Relaxed structures from a DFT study of Mo(HN(CH3)2)(N(CH3)2)2(NH2) adsorbed on Mo/N-terminated β-Mo2N(001)

They can include metastable forms and reference structures, such as a clean host or a free molecule. Learned potentials proposed many of the starting structures, and made any amorphous part.

A slab (C6H21Mo109N58), relaxed in rev-vdW-DF2 with the first 108 atoms held:
194
Lattice="12.7318 0 0 0 12.7318 0 0 0 30" pbc="T T F"
Mo 2.132 0 6
Mo 6.376 0 6
Mo 10.62 0 6
Mo 2.132 4.244 6
Mo 6.376 4.244 6
Mo 10.62 4.244 6
Mo 2.132 8.488 6
Mo 6.376 8.488 6
Mo 10.62 8.488 6
N 0.01 0 6.094
N 4.254 0 6.094
N 8.498 0 6.094
N 0.01 4.244 6.094
N 4.254 4.244 6.094
N 8.498 4.244 6.094
N 0.01 8.488 6.094
N 4.254 8.488 6.094
N 8.498 8.488 6.094
Mo 0.01 2.122 6.189
Mo 4.254 2.122 6.189
Mo 8.498 2.122 6.189
Mo 0.01 6.366 6.189
Mo 4.254 6.366 6.189
Mo 8.498 6.366 6.189
Mo 0.01 10.61 6.189
Mo 4.254 10.61 6.189
Mo 8.498 10.61 6.189
Mo 2.132 2.122 7.997
Mo 6.376 2.122 7.997
Mo 10.62 2.122 7.997
Mo 2.132 6.366 7.997
Mo 6.376 6.366 7.997
Mo 10.62 6.366 7.997
Mo 2.132 10.61 7.997
Mo 6.376 10.61 7.997
Mo 10.62 10.61 7.997
N 2.132 0 8.091
N 6.376 0 8.091
N 10.62 0 8.091
N 2.132 4.244 8.091
N 6.376 4.244 8.091
N 10.62 4.244 8.091
N 2.132 8.488 8.091
N 6.376 8.488 8.091
N 10.62 8.488 8.091
Mo 0.01 0 8.185
Mo 4.254 0 8.185
Mo 8.498 0 8.185
Mo 0.01 4.244 8.185
Mo 4.254 4.244 8.185
Mo 8.498 4.244 8.185
Mo 0.01 8.488 8.185
Mo 4.254 8.488 8.185
Mo 8.498 8.488 8.185
Mo 0.01 2.122 9.993
Mo 4.254 2.122 9.993
Mo 8.498 2.122 9.993
Mo 0.01 6.366 9.993
Mo 4.254 6.366 9.993
Mo 8.498 6.366 9.993
Mo 0.01 10.61 9.993
Mo 4.254 10.61 9.993
Mo 8.498 10.61 9.993
N 2.132 2.122 10.088
N 6.376 2.122 10.088
N 10.62 2.122 10.088
N 2.132 6.366 10.088
N 6.376 6.366 10.088
N 10.62 6.366 10.088
N 2.132 10.61 10.088
N 6.376 10.61 10.088
N 10.62 10.61 10.088
Mo 2.132 0 10.182
Mo 6.376 0 10.182
Mo 10.62 0 10.182
Mo 2.132 4.244 10.182
Mo 6.376 4.244 10.182
Mo 10.62 4.244 10.182
Mo 2.132 8.488 10.182
Mo 6.376 8.488 10.182
Mo 10.62 8.488 10.182
Mo 0.01 0 11.99
Mo 4.254 0 11.99
Mo 8.498 0 11.99
Mo 0.01 4.244 11.99
Mo 4.254 4.244 11.99
Mo 8.498 4.244 11.99
Mo 0.01 8.488 11.99
Mo 4.254 8.488 11.99
Mo 8.498 8.488 11.99
N 0.01 2.122 12.084
N 4.254 2.122 12.084
N 8.498 2.122 12.084
N 0.01 6.366 12.084
N 4.254 6.366 12.084
N 8.498 6.366 12.084
N 0.01 10.61 12.084
N 4.254 10.61 12.084
N 8.498 10.61 12.084
Mo 2.132 2.122 12.178
Mo 6.376 2.122 12.178
Mo 10.62 2.122 12.178
Mo 2.132 6.366 12.178
Mo 6.376 6.366 12.178
Mo 10.62 6.366 12.178
Mo 2.132 10.61 12.178
Mo 6.376 10.61 12.178
Mo 10.62 10.61 12.178
N 0.014 0 14.047
N 0.013 4.247 14.025
N 4.251 4.251 14.05
N 0.013 8.486 14.024
N 4.251 8.48 14.05
N 4.25 -0.001 14.058
Mo 6.379 0 14.14
N 8.499 0 14.057
Mo 10.618 0 14.144
Mo 2.113 4.213 14.063
N 8.505 4.251 14.058
Mo 2.114 8.521 14.061
N 8.505 8.481 14.057
Mo 6.375 4.26 14.156
Mo 10.653 4.251 14.154
Mo 4.338 6.365 14.232
Mo 12.719 6.366 14.246
Mo 6.375 8.471 14.156
Mo 10.653 8.48 14.151
Mo 2.136 12.73 14.158
Mo 0.019 2.116 14.26
Mo 4.224 2.124 14.255
Mo 8.508 2.123 14.259
Mo 8.476 6.366 14.264
Mo 0.021 10.617 14.26
Mo 4.223 10.608 14.255
Mo 8.508 10.609 14.259
Mo 0.002 0.002 16.035
Mo 2.147 2.118 15.97
Mo 6.362 2.116 15.961
Mo 10.605 2.114 15.962
Mo 6.359 6.366 15.981
Mo 2.144 10.612 15.973
Mo 6.362 10.615 15.96
Mo 10.606 10.618 15.96
Mo 4.257 0.001 16.054
Mo 8.498 0 16.058
Mo 4.312 4.236 16.052
Mo 8.458 4.196 16.053
Mo 0.009 4.276 16.132
Mo 10.669 6.366 16.078
Mo 0.009 8.454 16.13
Mo 4.312 8.495 16.051
Mo 8.458 8.535 16.053
N 2.181 4.212 16.169
N 2.182 8.517 16.166
N 2.13 0 16.326
N 6.377 0 16.295
N 10.618 0 16.316
N 10.585 4.206 16.273
Mo 1.956 6.365 16.3
N 10.585 8.526 16.267
N 6.39 4.245 16.353
N 6.389 8.486 16.353
Mo 0.293 6.374 18.026
N 10.803 6.37 18.209
N 0.183 4.156 18.311
N 0.176 8.578 18.314
H 1.42 2.413 18.446
H 1.422 10.314 18.419
H 2.3 3.983 18.512
H 2.289 8.738 18.507
H 10.816 3.818 18.599
H 10.344 5.554 18.621
H 10.358 7.195 18.62
H 10.806 8.93 18.58
C 1.381 3.469 18.815
C 1.377 9.263 18.809
H 11.838 10.348 18.79
H 11.85 2.426 18.931
C 11.784 3.53 19.018
C 11.775 9.254 18.972
H 3.228 6.041 19.532
H 1.362 3.374 19.925
H 1.358 9.358 19.913
H 11.799 3.776 20.102
N 1.209 6.205 20.143
H 11.79 9.103 20.069
H 1.112 5.188 20.219
C 2.65 6.489 20.349
H 2.816 7.572 20.335
H 12.064 6.519 21.066
C 0.386 6.783 21.226
H 0.481 7.875 21.215
H 2.991 6.09 21.321
H 0.711 6.413 22.214

A slab (C6H21Mo109N58), relaxed in rev-vdW-DF2 with the first 108 atoms held:
194
Lattice="12.7318 0 0 0 12.7318 0 0 0 30" pbc="T T F"
Mo 2.132 0 6
Mo 6.376 0 6
Mo 10.62 0 6
Mo 2.132 4.244 6
Mo 6.376 4.244 6
Mo 10.62 4.244 6
Mo 2.132 8.488 6
Mo 6.376 8.488 6
Mo 10.62 8.488 6
N 0.01 0 6.094
N 4.254 0 6.094
N 8.498 0 6.094
N 0.01 4.244 6.094
N 4.254 4.244 6.094
N 8.498 4.244 6.094
N 0.01 8.488 6.094
N 4.254 8.488 6.094
N 8.498 8.488 6.094
Mo 0.01 2.122 6.189
Mo 4.254 2.122 6.189
Mo 8.498 2.122 6.189
Mo 0.01 6.366 6.189
Mo 4.254 6.366 6.189
Mo 8.498 6.366 6.189
Mo 0.01 10.61 6.189
Mo 4.254 10.61 6.189
Mo 8.498 10.61 6.189
Mo 2.132 2.122 7.997
Mo 6.376 2.122 7.997
Mo 10.62 2.122 7.997
Mo 2.132 6.366 7.997
Mo 6.376 6.366 7.997
Mo 10.62 6.366 7.997
Mo 2.132 10.61 7.997
Mo 6.376 10.61 7.997
Mo 10.62 10.61 7.997
N 2.132 0 8.091
N 6.376 0 8.091
N 10.62 0 8.091
N 2.132 4.244 8.091
N 6.376 4.244 8.091
N 10.62 4.244 8.091
N 2.132 8.488 8.091
N 6.376 8.488 8.091
N 10.62 8.488 8.091
Mo 0.01 0 8.185
Mo 4.254 0 8.185
Mo 8.498 0 8.185
Mo 0.01 4.244 8.185
Mo 4.254 4.244 8.185
Mo 8.498 4.244 8.185
Mo 0.01 8.488 8.185
Mo 4.254 8.488 8.185
Mo 8.498 8.488 8.185
Mo 0.01 2.122 9.993
Mo 4.254 2.122 9.993
Mo 8.498 2.122 9.993
Mo 0.01 6.366 9.993
Mo 4.254 6.366 9.993
Mo 8.498 6.366 9.993
Mo 0.01 10.61 9.993
Mo 4.254 10.61 9.993
Mo 8.498 10.61 9.993
N 2.132 2.122 10.088
N 6.376 2.122 10.088
N 10.62 2.122 10.088
N 2.132 6.366 10.088
N 6.376 6.366 10.088
N 10.62 6.366 10.088
N 2.132 10.61 10.088
N 6.376 10.61 10.088
N 10.62 10.61 10.088
Mo 2.132 0 10.182
Mo 6.376 0 10.182
Mo 10.62 0 10.182
Mo 2.132 4.244 10.182
Mo 6.376 4.244 10.182
Mo 10.62 4.244 10.182
Mo 2.132 8.488 10.182
Mo 6.376 8.488 10.182
Mo 10.62 8.488 10.182
Mo 0.01 0 11.99
Mo 4.254 0 11.99
Mo 8.498 0 11.99
Mo 0.01 4.244 11.99
Mo 4.254 4.244 11.99
Mo 8.498 4.244 11.99
Mo 0.01 8.488 11.99
Mo 4.254 8.488 11.99
Mo 8.498 8.488 11.99
N 0.01 2.122 12.084
N 4.254 2.122 12.084
N 8.498 2.122 12.084
N 0.01 6.366 12.084
N 4.254 6.366 12.084
N 8.498 6.366 12.084
N 0.01 10.61 12.084
N 4.254 10.61 12.084
N 8.498 10.61 12.084
Mo 2.132 2.122 12.178
Mo 6.376 2.122 12.178
Mo 10.62 2.122 12.178
Mo 2.132 6.366 12.178
Mo 6.376 6.366 12.178
Mo 10.62 6.366 12.178
Mo 2.132 10.61 12.178
Mo 6.376 10.61 12.178
Mo 10.62 10.61 12.178
N 0.006 4.244 14.047
N 0.007 8.491 14.025
N 8.501 8.495 14.05
N 0.007 12.73 14.024
N 8.501 12.724 14.05
Mo 10.638 0.033 14.061
Mo 2.134 4.244 14.144
N 4.253 4.244 14.057
Mo 6.373 4.244 14.14
N 8.502 4.243 14.058
N 4.247 8.495 14.058
Mo 10.639 8.457 14.064
N 4.247 12.725 14.057
Mo 10.616 4.242 14.158
Mo 2.099 8.495 14.154
Mo 6.377 8.504 14.156
Mo 0.033 10.61 14.246
Mo 8.414 10.609 14.232
Mo 2.099 12.724 14.151
Mo 6.377 12.715 14.156
Mo -0.001 2.129 14.26
Mo 4.244 2.122 14.259
Mo 8.529 2.12 14.256
Mo 0 6.36 14.26
Mo 4.244 6.367 14.259
Mo 8.528 6.368 14.255
Mo 4.277 10.61 14.264
Mo 2.146 2.13 15.96
Mo 6.389 2.127 15.96
Mo 10.608 2.124 15.973
Mo 0.018 4.246 16.035
Mo 2.147 6.357 15.962
Mo 6.39 6.361 15.961
Mo 10.605 6.362 15.97
Mo 6.393 10.61 15.981
Mo 4.294 0.047 16.053
Mo 8.44 0.007 16.051
Mo 4.254 4.244 16.058
Mo 8.495 4.245 16.054
Mo 4.294 8.44 16.053
Mo 0.011 8.52 16.132
Mo 8.44 8.479 16.052
Mo 2.083 10.61 16.078
Mo 0.011 12.698 16.13
N 10.571 0.029 16.166
N 10.571 8.456 16.169
N 2.167 0.038 16.267
N 2.134 4.244 16.316
N 6.375 4.244 16.295
N 10.622 4.244 16.326
N 2.167 8.45 16.273
Mo 10.796 10.609 16.3
N 6.362 8.489 16.353
N 6.363 12.73 16.353
Mo 12.46 10.619 18.025
N 1.95 10.614 18.209
N 12.578 0.091 18.314
N 12.569 8.401 18.311
H 11.332 1.827 18.419
H 11.329 6.66 18.448
H 10.465 0.251 18.508
H 10.452 8.232 18.514
H 1.948 0.442 18.579
H 1.936 8.061 18.599
H 2.41 9.797 18.621
H 2.396 11.439 18.62
C 11.377 0.776 18.809
H 0.917 1.861 18.786
C 11.37 7.716 18.816
H 0.9 6.671 18.933
C 0.979 0.768 18.97
C 0.967 7.774 19.019
H 9.531 10.29 19.541
H 11.397 0.871 19.913
H 11.389 7.623 19.926
H 0.964 0.619 20.068
H 0.953 8.021 20.102
N 11.552 10.451 20.146
H 11.649 9.434 20.222
H 9.948 11.82 20.345
C 10.113 10.737 20.357
H 0.701 10.764 21.064
C 12.379 11.028 21.227
H 12.285 12.12 21.216
H 9.774 10.337 21.33
H 12.057 10.658 22.216

A slab (C6H21Mo109N58), relaxed in rev-vdW-DF2 with the first 108 atoms held:
194
Lattice="12.7318 0 0 0 12.7318 0 0 0 30" pbc="T T F"
Mo 2.132 0 6
Mo 6.376 0 6
Mo 10.62 0 6
Mo 2.132 4.244 6
Mo 6.376 4.244 6
Mo 10.62 4.244 6
Mo 2.132 8.488 6
Mo 6.376 8.488 6
Mo 10.62 8.488 6
N 0.01 0 6.094
N 4.254 0 6.094
N 8.498 0 6.094
N 0.01 4.244 6.094
N 4.254 4.244 6.094
N 8.498 4.244 6.094
N 0.01 8.488 6.094
N 4.254 8.488 6.094
N 8.498 8.488 6.094
Mo 0.01 2.122 6.189
Mo 4.254 2.122 6.189
Mo 8.498 2.122 6.189
Mo 0.01 6.366 6.189
Mo 4.254 6.366 6.189
Mo 8.498 6.366 6.189
Mo 0.01 10.61 6.189
Mo 4.254 10.61 6.189
Mo 8.498 10.61 6.189
Mo 2.132 2.122 7.997
Mo 6.376 2.122 7.997
Mo 10.62 2.122 7.997
Mo 2.132 6.366 7.997
Mo 6.376 6.366 7.997
Mo 10.62 6.366 7.997
Mo 2.132 10.61 7.997
Mo 6.376 10.61 7.997
Mo 10.62 10.61 7.997
N 2.132 0 8.091
N 6.376 0 8.091
N 10.62 0 8.091
N 2.132 4.244 8.091
N 6.376 4.244 8.091
N 10.62 4.244 8.091
N 2.132 8.488 8.091
N 6.376 8.488 8.091
N 10.62 8.488 8.091
Mo 0.01 0 8.185
Mo 4.254 0 8.185
Mo 8.498 0 8.185
Mo 0.01 4.244 8.185
Mo 4.254 4.244 8.185
Mo 8.498 4.244 8.185
Mo 0.01 8.488 8.185
Mo 4.254 8.488 8.185
Mo 8.498 8.488 8.185
Mo 0.01 2.122 9.993
Mo 4.254 2.122 9.993
Mo 8.498 2.122 9.993
Mo 0.01 6.366 9.993
Mo 4.254 6.366 9.993
Mo 8.498 6.366 9.993
Mo 0.01 10.61 9.993
Mo 4.254 10.61 9.993
Mo 8.498 10.61 9.993
N 2.132 2.122 10.088
N 6.376 2.122 10.088
N 10.62 2.122 10.088
N 2.132 6.366 10.088
N 6.376 6.366 10.088
N 10.62 6.366 10.088
N 2.132 10.61 10.088
N 6.376 10.61 10.088
N 10.62 10.61 10.088
Mo 2.132 0 10.182
Mo 6.376 0 10.182
Mo 10.62 0 10.182
Mo 2.132 4.244 10.182
Mo 6.376 4.244 10.182
Mo 10.62 4.244 10.182
Mo 2.132 8.488 10.182
Mo 6.376 8.488 10.182
Mo 10.62 8.488 10.182
Mo 0.01 0 11.99
Mo 4.254 0 11.99
Mo 8.498 0 11.99
Mo 0.01 4.244 11.99
Mo 4.254 4.244 11.99
Mo 8.498 4.244 11.99
Mo 0.01 8.488 11.99
Mo 4.254 8.488 11.99
Mo 8.498 8.488 11.99
N 0.01 2.122 12.084
N 4.254 2.122 12.084
N 8.498 2.122 12.084
N 0.01 6.366 12.084
N 4.254 6.366 12.084
N 8.498 6.366 12.084
N 0.01 10.61 12.084
N 4.254 10.61 12.084
N 8.498 10.61 12.084
Mo 2.132 2.122 12.178
Mo 6.376 2.122 12.178
Mo 10.62 2.122 12.178
Mo 2.132 6.366 12.178
Mo 6.376 6.366 12.178
Mo 10.62 6.366 12.178
Mo 2.132 10.61 12.178
Mo 6.376 10.61 12.178
Mo 10.62 10.61 12.178
N 4.254 0 14.042
N 4.254 4.247 14.043
N 0.01 8.496 14.047
N 8.495 8.497 14.047
N 8.494 12.729 14.047
Mo 2.163 0.006 14.137
Mo 6.348 0.013 14.111
N 0.009 4.246 14.053
Mo 2.13 4.249 14.135
N 8.498 4.248 14.054
Mo 10.619 4.247 14.143
Mo 6.378 4.252 14.138
Mo 2.154 8.474 14.121
N 4.254 8.487 14.058
Mo 6.353 8.462 14.12
N 0.016 12.728 14.051
Mo 10.62 8.498 14.155
Mo 8.553 10.613 14.249
Mo 10.618 12.719 14.154
Mo 0.034 2.124 14.256
Mo 4.254 2.135 14.261
Mo 8.474 2.124 14.256
Mo 0.024 6.368 14.255
Mo 4.254 6.37 14.257
Mo 8.478 6.369 14.257
Mo 4.25 10.614 14.252
Mo 12.692 10.612 14.253
Mo 8.546 0.023 16.044
Mo 12.7 0.03 16.045
Mo 2.108 2.131 15.963
Mo 6.398 2.132 15.958
Mo 10.621 2.139 15.962
Mo 4.255 4.255 16.033
Mo 2.122 6.362 15.972
Mo 6.385 6.367 15.976
Mo 10.62 6.353 15.965
Mo 8.531 8.466 16.045
Mo 12.711 8.461 16.044
Mo 10.625 10.605 15.967
Mo 0.022 4.247 16.051
Mo 8.483 4.247 16.051
Mo 4.24 8.595 16.134
Mo 2.134 10.596 16.085
Mo 6.378 10.606 16.072
N 2.095 0.046 16.245
N 6.409 0.057 16.21
N 2.107 8.438 16.232
N 6.405 8.442 16.228
Mo 4.246 12.628 16.161
N 10.624 0.004 16.34
N 2.138 4.245 16.305
N 6.369 4.249 16.309
N 10.619 4.246 16.294
N 10.622 8.483 16.337
Mo 4.322 10.6 17.966
N 4.221 0.008 18.311
N 2.11 10.527 18.27
N 6.486 10.616 18.262
H 8.129 9.269 18.504
H 8.306 11.691 18.499
H 1.658 12.61 18.509
H 6.848 12.717 18.494
H 2.098 8.416 18.553
H 6.494 8.515 18.61
H 0.471 9.193 18.584
H 3.401 0.5 18.683
H 5.044 0.486 18.697
H 0.302 11.502 18.811
C 7.239 11.749 18.822
C 1.546 9.306 18.868
C 7.076 9.409 18.86
C 1.398 11.634 18.929
H 7.248 11.723 19.927
H 3.899 8.198 19.975
H 1.55 9.364 19.978
H 7.145 9.512 19.961
H 1.596 11.655 20.025
N 4.157 10.278 20.294
H 3.153 10.485 20.322
C 4.313 8.872 20.735
H 5.379 8.646 20.85
H 4.641 12.235 20.928
H 5.87 10.995 21.299
C 4.794 11.199 21.255
H 3.81 8.701 21.704
H 4.375 11.068 22.268
